Relaxed structures: Li2InI3

In Li2InI3 at 4 GPa, every I atom was replaced by Cl or Br. Each began in the structure of Li2InI3, and the atoms and the lattice relaxed at 4 GPa within its symmetry.

Li2InI3 (P-4m2), at 4 GPa, relaxed in LDA (VASP):
{"group": "P-4m2", "cell": {"a": 3.987, "c": 10.241}, "sites": [["I", "1d", 0, 0, 0.5], ["I", "2f", 0.5, 0.5, 0.1845], ["In", "1a", 0, 0, 0], ["Li", "2g", 0, 0.5, 0.3446]]}

Li2InI3 (P-4m2), at 4 GPa, relaxed in r2SCAN+D3(BJ)-ATM (our DFT code):
{"group": "P-4m2", "cell": {"a": 4.085, "c": 10.36}, "sites": [["I", "1d", 0, 0, 0.5], ["I", "2f", 0.5, 0.5, 0.1879], ["In", "1a", 0, 0, 0], ["Li", "2g", 0, 0.5, 0.3462]]}

Li2InCl3 (P-4m2), at 4 GPa, relaxed in r2SCAN (our DFT code):
{"group": "P-4m2", "cell": {"a": 3.652, "c": 9.198}, "sites": [["Cl", "1d", 0, 0, 0.5], ["Cl", "2f", 0.5, 0.5, 0.2026], ["In", "1a", 0, 0, 0], ["Li", "2g", 0, 0.5, 0.3537]]}

Li2InCl3 (P-4m2), at 4 GPa, relaxed in PBEsol (our DFT code):
{"group": "P-4m2", "cell": {"a": 3.594, "c": 9.206}, "sites": [["Cl", "1d", 0, 0, 0.5], ["Cl", "2f", 0.5, 0.5, 0.1995], ["In", "1a", 0, 0, 0], ["Li", "2g", 0, 0.5, 0.352]]}

Li2InCl3 (P-4m2), at 4 GPa, relaxed in LDA (VASP):
{"group": "P-4m2", "cell": {"a": 3.539, "c": 9.116}, "sites": [["Cl", "1d", 0, 0, 0.5], ["Cl", "2f", 0.5, 0.5, 0.1996], ["In", "1a", 0, 0, 0], ["Li", "2g", 0, 0.5, 0.3519]]}

Li2InCl3 (P-4m2), at 4 GPa, relaxed in BEEF-vdW (VASP):
{"group": "P-4m2", "cell": {"a": 3.713, "c": 9.186}, "sites": [["Cl", "1d", 0, 0, 0.5], ["Cl", "2f", 0.5, 0.5, 0.2059], ["In", "1a", 0, 0, 0], ["Li", "2g", 0, 0.5, 0.3554]]}

Li2InBr3 (P-4m2), at 4 GPa, relaxed in r2SCAN (our DFT code):
{"group": "P-4m2", "cell": {"a": 3.845, "c": 9.658}, "sites": [["Br", "1d", 0, 0, 0.5], ["Br", "2f", 0.5, 0.5, 0.1955], ["In", "1a", 0, 0, 0], ["Li", "2g", 0, 0.5, 0.3502]]}

Li2InBr3 (P-4m2), at 4 GPa, relaxed in PBEsol (our DFT code):
{"group": "P-4m2", "cell": {"a": 3.779, "c": 9.647}, "sites": [["Br", "1d", 0, 0, 0.5], ["Br", "2f", 0.5, 0.5, 0.1921], ["In", "1a", 0, 0, 0], ["Li", "2g", 0, 0.5, 0.3484]]}

Li2InBr3 (P-4m2), at 4 GPa, relaxed in LDA (VASP):
{"group": "P-4m2", "cell": {"a": 3.732, "c": 9.534}, "sites": [["Br", "1d", 0, 0, 0.5], ["Br", "2f", 0.5, 0.5, 0.1922], ["In", "1a", 0, 0, 0], ["Li", "2g", 0, 0.5, 0.3485]]}

Li2InBr3 (P-4m2), at 4 GPa, relaxed in BEEF-vdW (VASP):
{"group": "P-4m2", "cell": {"a": 3.899, "c": 9.69}, "sites": [["Br", "1d", 0, 0, 0.5], ["Br", "2f", 0.5, 0.5, 0.1987], ["In", "1a", 0, 0, 0], ["Li", "2g", 0, 0.5, 0.3519]]}

Li2InBr3 (P-4m2), at 4 GPa, relaxed in r2SCAN+D3(BJ)-ATM (our DFT code):
{"group": "P-4m2", "cell": {"a": 3.822, "c": 9.619}, "sites": [["Br", "1d", 0, 0, 0.5], ["Br", "2f", 0.5, 0.5, 0.1956], ["In", "1a", 0, 0, 0], ["Li", "2g", 0, 0.5, 0.3502]]}
